Relaxed structures from a DFT study of these cases:
- the reaction Cu* + 2 Cl* → Cu vacancy + CuCl2(g) at a top Cu atom (originally bonded to 4 Cl) on CuCl2(001)
- the reaction Cu(acac)* + Cl* → Cu vacancy + CuCl(acac)(g) at a top Cu atom (originally bonded to 4 Cl) on CuCl2(001)
- the reaction Cu* + Cl* + Hacac(g) → Cu(acac)* + HCl(g) at a top Cu atom (originally bonded to 4 Cl) on CuCl2(001)
- the etch reaction CuCl2(s) + Hacac(g) → CuCl(acac)(g) + HCl(g) of bulk CuCl2 (C2/m)
- the reaction Cu* + 2 Cl* + Hacac(g) → Cu vacancy + CuCl(acac)(g) + HCl(g) at a top Cu atom (originally bonded to 4 Cl) on CuCl2(001)
- a top Cu atom (originally bonded to 4 Cl) carrying 1 acac (the surface has 1 Cl fewer) on CuCl2(001)

They can include metastable forms and reference structures, such as a clean host or a free molecule. Learned potentials proposed many of the starting structures, and made any amorphous part.

A slab (C5Cl59Cu30H7O2, net moment 30 μB), relaxed in r2SCAN+rVV10 with the first 30 atoms held:
103
Lattice="13.0369 0 0 -2.5868 12.7777 0 0 0 27.5" pbc="T T F"
Cl 9.778 0.508 6
Cl 6.129 1.36 6
Cl 2.48 2.212 6.001
Cl 11.868 3.064 6
Cl 8.219 3.916 6
Cl 4.57 4.767 6.001
Cl 0.921 5.619 6
Cl 10.309 6.471 6
Cl 6.66 7.323 6.001
Cl 3.011 8.175 6
Cl -0.638 9.027 6
Cl 8.75 9.879 6
Cl 5.101 10.73 6
Cl 1.452 11.582 6
Cl -2.197 12.434 6.001
Cu 4.473 0.582 7.36
Cu 0.824 1.434 7.36
Cu 10.212 2.286 7.36
Cu 6.563 3.138 7.36
Cu 2.914 3.989 7.36
Cu -0.735 4.841 7.36
Cu 8.653 5.693 7.36
Cu 5.004 6.545 7.36
Cu 1.355 7.397 7.36
Cu 10.743 8.249 7.36
Cu 7.094 9.1 7.36
Cu 3.445 9.952 7.36
Cu -0.204 10.804 7.36
Cu 9.184 11.656 7.36
Cu 5.535 12.508 7.36
Cl 12.208 0.656 8.721
Cl 8.556 1.509 8.718
Cl 4.903 2.362 8.719
Cl 1.266 3.209 8.726
Cl 10.649 4.06 8.719
Cl 6.991 4.917 8.718
Cl 3.354 5.762 8.727
Cl -0.3 6.615 8.719
Cl 9.088 7.469 8.716
Cl 5.442 8.316 8.723
Cl 1.784 9.176 8.714
Cl -1.861 10.029 8.715
Cl 7.528 10.879 8.716
Cl 3.875 11.736 8.713
Cl 0.227 12.585 8.717
Cl 4.824 0.279 11.707
Cl 10.597 1.956 11.744
Cl 6.931 2.827 11.688
Cl 9.069 5.365 11.658
Cl 1.739 7.056 11.725
Cl 11.176 7.929 11.715
Cl 3.746 9.696 11.665
Cl 0.16 10.512 11.725
Cl 5.939 12.151 11.743
Cl 1.2 1.139 11.792
Cl -0.323 4.487 11.75
Cl 7.584 8.696 11.811
Cl 9.566 11.302 11.779
Cl 3.307 3.736 11.884
Cu 9.321 7.307 12.891
Cu 2.162 8.863 13.039
Cu 12.566 0.296 13.123
Cu 8.972 1.131 13.108
Cu 5.312 2.015 13.066
Cu 11.019 3.749 13.082
Cu 7.52 4.52 13.069
Cu 0.056 6.323 13.06
Cu -1.494 9.726 13.074
Cu 7.877 10.447 13.141
Cu 4.295 11.347 13.101
Cu 0.617 12.263 13.098
Cu 1.563 2.908 13.171
Cu 3.809 5.202 13.474
Cl 4.306 7.231 14.082
Cl 7.242 0.433 14.417
Cl 9.325 2.974 14.431
Cl 5.684 3.919 14.356
Cl 11.472 5.502 14.441
Cl 7.91 6.288 14.4
Cl 0.537 8.07 14.441
Cl 9.925 8.912 14.449
Cl 2.591 10.623 14.436
Cl 3.68 1.264 14.466
Cl -0.068 2.07 14.511
Cl 6.125 9.897 14.543
Cl -1.029 11.485 14.47
Cl 8.301 12.301 14.456
Cl 1.946 4.644 14.619
Cu 6.026 7.825 15.554
O 5.531 6.348 16.625
O 7.433 8.379 16.694
H 5.868 3.793 17.41
H 10.002 8.079 17.462
C 6.24 5.872 17.573
C 7.939 7.656 17.612
C 5.728 4.586 18.149
C 7.415 6.442 18.064
C 9.206 8.198 18.202
H 4.656 4.669 18.329
H 9.097 9.266 18.386
H 7.936 5.928 18.859
H 6.244 4.312 19.066
H 9.487 7.68 19.116

A slab (C5Cl59Cu30H7O2, net moment 30 μB), relaxed in r2SCAN+rVV10 with the first 30 atoms held:
103
Lattice="13.0369 0 0 -2.5868 12.7777 0 0 0 27.5" pbc="T T F"
Cl 9.778 0.508 6
Cl 6.129 1.36 6
Cl 2.48 2.212 6.001
Cl 11.868 3.064 6
Cl 8.219 3.916 6
Cl 4.57 4.767 6.001
Cl 0.921 5.619 6
Cl 10.309 6.471 6
Cl 6.66 7.323 6.001
Cl 3.011 8.175 6
Cl -0.638 9.027 6
Cl 8.75 9.879 6
Cl 5.101 10.73 6
Cl 1.452 11.582 6
Cl -2.197 12.434 6.001
Cu 4.473 0.582 7.36
Cu 0.824 1.434 7.36
Cu 10.212 2.286 7.36
Cu 6.563 3.138 7.36
Cu 2.914 3.989 7.36
Cu -0.735 4.841 7.36
Cu 8.653 5.693 7.36
Cu 5.004 6.545 7.36
Cu 1.355 7.397 7.36
Cu 10.743 8.249 7.36
Cu 7.094 9.1 7.36
Cu 3.445 9.952 7.36
Cu -0.204 10.804 7.36
Cu 9.184 11.656 7.36
Cu 5.535 12.508 7.36
Cl 12.208 0.656 8.721
Cl 8.555 1.509 8.718
Cl 4.903 2.362 8.719
Cl 1.266 3.209 8.726
Cl 10.649 4.06 8.719
Cl 6.991 4.917 8.718
Cl 3.354 5.762 8.727
Cl -0.299 6.615 8.719
Cl 9.088 7.469 8.716
Cl 5.442 8.316 8.723
Cl 1.784 9.175 8.714
Cl -1.861 10.029 8.716
Cl 7.528 10.879 8.716
Cl 3.875 11.736 8.713
Cl 0.227 12.585 8.717
Cl 4.816 0.276 11.708
Cl 10.589 1.956 11.746
Cl 6.924 2.825 11.691
Cl 9.061 5.363 11.661
Cl 1.731 7.055 11.728
Cl 11.169 7.927 11.716
Cl 3.738 9.694 11.664
Cl 0.154 10.509 11.727
Cl 5.932 12.151 11.745
Cl 1.193 1.14 11.794
Cl -0.329 4.486 11.751
Cl 7.577 8.696 11.81
Cl 9.56 11.302 11.779
Cl 3.301 3.736 11.887
Cu 9.312 7.306 12.891
Cu 2.157 8.862 13.042
Cu 12.558 0.295 13.124
Cu 8.967 1.129 13.111
Cu 5.305 2.011 13.068
Cu 11.012 3.749 13.084
Cu 7.514 4.518 13.073
Cu 0.049 6.32 13.063
Cu -1.502 9.724 13.074
Cu 7.871 10.447 13.142
Cu 4.288 11.344 13.103
Cu 0.609 12.262 13.099
Cu 1.555 2.909 13.172
Cu 3.806 5.199 13.481
Cl 4.303 7.229 14.084
Cl 7.236 0.432 14.417
Cl 9.319 2.972 14.434
Cl 5.678 3.915 14.36
Cl 11.464 5.502 14.444
Cl 7.9 6.289 14.401
Cl 0.53 8.07 14.442
Cl 9.918 8.912 14.45
Cl 2.583 10.623 14.438
Cl 3.672 1.262 14.468
Cl -0.074 2.068 14.513
Cl 6.119 9.896 14.544
Cl -1.037 11.483 14.47
Cl 8.296 12.3 14.458
Cl 1.939 4.642 14.624
Cu 6.021 7.826 15.558
O 5.531 6.346 16.628
O 7.431 8.379 16.694
H 5.861 3.792 17.409
H 10.002 8.088 17.454
C 6.244 5.869 17.573
C 7.941 7.655 17.609
C 7.42 6.439 18.062
C 5.732 4.584 18.152
C 9.208 8.197 18.198
H 4.662 4.671 18.344
H 9.096 9.264 18.39
H 7.941 5.927 18.857
H 6.257 4.306 19.063
H 9.496 7.675 19.107

A slab (C5Cl59Cu30H7O2, net moment 30 μB), relaxed in r2SCAN+rVV10 with the first 30 atoms held:
103
Lattice="13.0369 0 0 -2.5868 12.7777 0 0 0 27.5" pbc="T T F"
Cl 9.778 0.508 6
Cl 6.129 1.36 6
Cl 2.48 2.212 6.001
Cl 11.868 3.064 6
Cl 8.219 3.916 6
Cl 4.57 4.767 6.001
Cl 0.921 5.619 6
Cl 10.309 6.471 6
Cl 6.66 7.323 6.001
Cl 3.011 8.175 6
Cl -0.638 9.027 6
Cl 8.75 9.879 6
Cl 5.101 10.73 6
Cl 1.452 11.582 6
Cl -2.197 12.434 6.001
Cu 4.473 0.582 7.36
Cu 0.824 1.434 7.36
Cu 10.212 2.286 7.36
Cu 6.563 3.138 7.36
Cu 2.914 3.989 7.36
Cu -0.735 4.841 7.36
Cu 8.653 5.693 7.36
Cu 5.004 6.545 7.36
Cu 1.355 7.397 7.36
Cu 10.743 8.249 7.36
Cu 7.094 9.1 7.36
Cu 3.445 9.952 7.36
Cu -0.204 10.804 7.36
Cu 9.184 11.656 7.36
Cu 5.535 12.508 7.36
Cl 12.205 0.659 8.718
Cl 8.551 1.513 8.716
Cl 4.905 2.361 8.722
Cl 1.267 3.209 8.726
Cl 10.648 4.062 8.72
Cl 6.993 4.916 8.72
Cl 3.357 5.76 8.73
Cl -0.295 6.613 8.722
Cl 9.093 7.464 8.714
Cl 5.442 8.317 8.724
Cl 1.782 9.175 8.713
Cl -1.861 10.027 8.715
Cl 7.523 10.883 8.711
Cl 3.87 11.737 8.71
Cl 0.227 12.584 8.718
Cl 3.693 9.712 11.637
Cl 10.581 1.973 11.709
Cl 8.973 5.374 11.731
Cl 11.21 7.89 11.714
Cl 7.704 8.668 11.67
Cl 0.169 10.523 11.721
Cl 9.612 11.325 11.676
Cl 5.892 12.195 11.668
Cl 4.797 0.342 11.77
Cl 1.249 1.173 11.774
Cl 6.855 2.883 11.789
Cl -0.317 4.49 11.761
Cl 1.754 7.051 11.789
Cl 3.351 3.892 12.123
Cl 5.2 6.64 12.742
Cu 9.303 7.293 12.91
Cu 12.571 0.3 13.047
Cu -0.012 6.359 13.027
Cu 2.071 8.937 12.986
Cu -1.522 9.734 13.029
Cu 7.877 10.466 12.962
Cu 8.967 1.128 13.081
Cu 11.041 3.722 13.092
Cu 4.31 11.332 13.084
Cu 0.586 12.287 13.112
Cu 5.275 2.046 13.194
Cu 1.615 2.883 13.225
Cu 7.44 4.535 13.2
Cu 3.692 5.432 13.86
Cl 6.128 9.808 14.278
Cl 8.284 12.267 14.345
Cl 7.293 0.369 14.427
Cl 9.383 2.921 14.446
Cl 0.465 8.124 14.411
Cl 9.885 8.926 14.396
Cl -1.071 11.476 14.446
Cl -0.093 2.026 14.477
Cl 11.482 5.488 14.455
Cl 2.62 10.583 14.455
Cl 3.649 1.215 14.559
Cl 8.016 6.239 14.586
Cl 5.83 3.74 14.659
Cu 5.908 7.463 14.738
Cl 1.933 4.473 14.807
O 4.15 6.746 15.425
H 1.632 6.729 16.229
O 6.553 7.913 16.45
C 3.712 7.064 16.608
C 2.359 6.598 17.027
H 2.402 5.533 17.264
C 5.802 8.15 17.44
C 4.446 7.802 17.529
H 2.031 7.136 17.913
H 6.666 9.883 18.272
H 3.939 8.058 18.447
C 6.468 8.853 18.582
H 7.433 8.388 18.783
H 5.855 8.859 19.48

A slab (C5Cl59Cu30H7O2, net moment 30 μB), relaxed in r2SCAN+rVV10 with the first 30 atoms held:
103
Lattice="13.0369 0 0 -2.5868 12.7777 0 0 0 27.5" pbc="T T F"
Cl 9.778 0.508 6
Cl 6.129 1.36 6
Cl 2.48 2.212 6.001
Cl 11.868 3.064 6
Cl 8.219 3.916 6
Cl 4.57 4.767 6.001
Cl 0.921 5.619 6
Cl 10.309 6.471 6
Cl 6.66 7.323 6.001
Cl 3.011 8.175 6
Cl -0.638 9.027 6
Cl 8.75 9.879 6
Cl 5.101 10.73 6
Cl 1.452 11.582 6
Cl -2.197 12.434 6.001
Cu 4.473 0.582 7.36
Cu 0.824 1.434 7.36
Cu 10.212 2.286 7.36
Cu 6.563 3.138 7.36
Cu 2.914 3.989 7.36
Cu -0.735 4.841 7.36
Cu 8.653 5.693 7.36
Cu 5.004 6.545 7.36
Cu 1.355 7.397 7.36
Cu 10.743 8.249 7.36
Cu 7.094 9.1 7.36
Cu 3.445 9.952 7.36
Cu -0.204 10.804 7.36
Cu 9.184 11.656 7.36
Cu 5.535 12.508 7.36
Cl 12.207 0.659 8.721
Cl 8.552 1.513 8.717
Cl 4.905 2.36 8.722
Cl 1.267 3.208 8.726
Cl 10.648 4.061 8.721
Cl 6.993 4.918 8.722
Cl 3.356 5.762 8.73
Cl -0.3 6.614 8.718
Cl 9.095 7.462 8.715
Cl 5.441 8.317 8.722
Cl 1.778 9.178 8.708
Cl -1.86 10.026 8.716
Cl 7.525 10.882 8.712
Cl 3.869 11.74 8.708
Cl 0.226 12.584 8.719
Cl 3.679 9.686 11.595
Cl 4.801 0.28 11.746
Cl 10.608 1.925 11.706
Cl 1.694 7.053 11.713
Cl 7.726 8.618 11.683
Cl 0.156 10.479 11.738
Cl 9.64 11.288 11.691
Cl 5.918 12.142 11.653
Cl 1.271 1.15 11.802
Cl 6.902 2.83 11.769
Cl -0.311 4.446 11.75
Cl 8.998 5.337 11.757
Cl 11.2 7.854 11.764
Cl 3.383 3.846 12.154
Cl 5.083 6.723 12.858
Cu 0.027 6.305 13.045
Cu 9.31 7.238 12.978
Cu 2.079 8.881 12.968
Cu 7.91 10.41 12.965
Cu 4.302 11.298 13.038
Cu 12.59 0.265 13.064
Cu 8.996 1.071 13.071
Cu 11.049 3.685 13.083
Cu -1.506 9.68 13.08
Cu 0.592 12.241 13.115
Cu 5.339 1.946 13.171
Cu 1.588 2.903 13.221
Cu 7.507 4.463 13.221
Cu 3.834 5.226 13.955
Cl 6.118 9.774 14.262
Cl 8.299 12.218 14.349
Cl 7.313 0.309 14.407
Cl 9.413 2.858 14.449
Cl 11.481 5.447 14.448
Cl 2.631 10.546 14.421
Cl 3.681 1.179 14.55
Cl -0.07 1.996 14.494
Cl 0.565 8.026 14.459
Cl 9.896 8.884 14.452
Cl -1.048 11.435 14.475
Cl 5.927 3.594 14.646
Cl 7.993 6.189 14.621
Cl 1.834 4.595 14.738
Cu 5.715 7.582 14.854
O 4.521 6.183 15.628
H 3.86 3.762 16.518
O 6.401 8.096 16.539
C 4.644 5.73 16.845
C 3.809 4.563 17.255
H 2.763 4.869 17.32
C 6.292 7.435 17.609
C 5.485 6.297 17.787
H 4.13 4.186 18.222
H 8.175 7.801 18.493
C 7.122 7.942 18.749
H 5.494 5.839 18.764
H 6.963 9.014 18.861
H 6.905 7.428 19.682

A molecule (C5ClCuH7O2, net moment 1 μB), relaxed in r2SCAN+rVV10:
16
C5ClCuH7O2
Cu -1.677 1.789 -0.534
Cl -3.058 3.276 -0.978
O -1.846 0.158 0.338
C -0.89 -0.661 0.541
C -1.279 -1.911 1.27
C 0.434 -0.463 0.139
C 0.878 0.671 -0.544
C 2.319 0.799 -0.938
O 0.143 1.657 -0.883
H -0.435 -2.578 1.42
H -2.058 -2.425 0.706
H -1.71 -1.641 2.236
H 1.155 -1.233 0.37
H 2.907 -0.061 -0.629
H 2.732 1.705 -0.492
H 2.384 0.918 -2.021
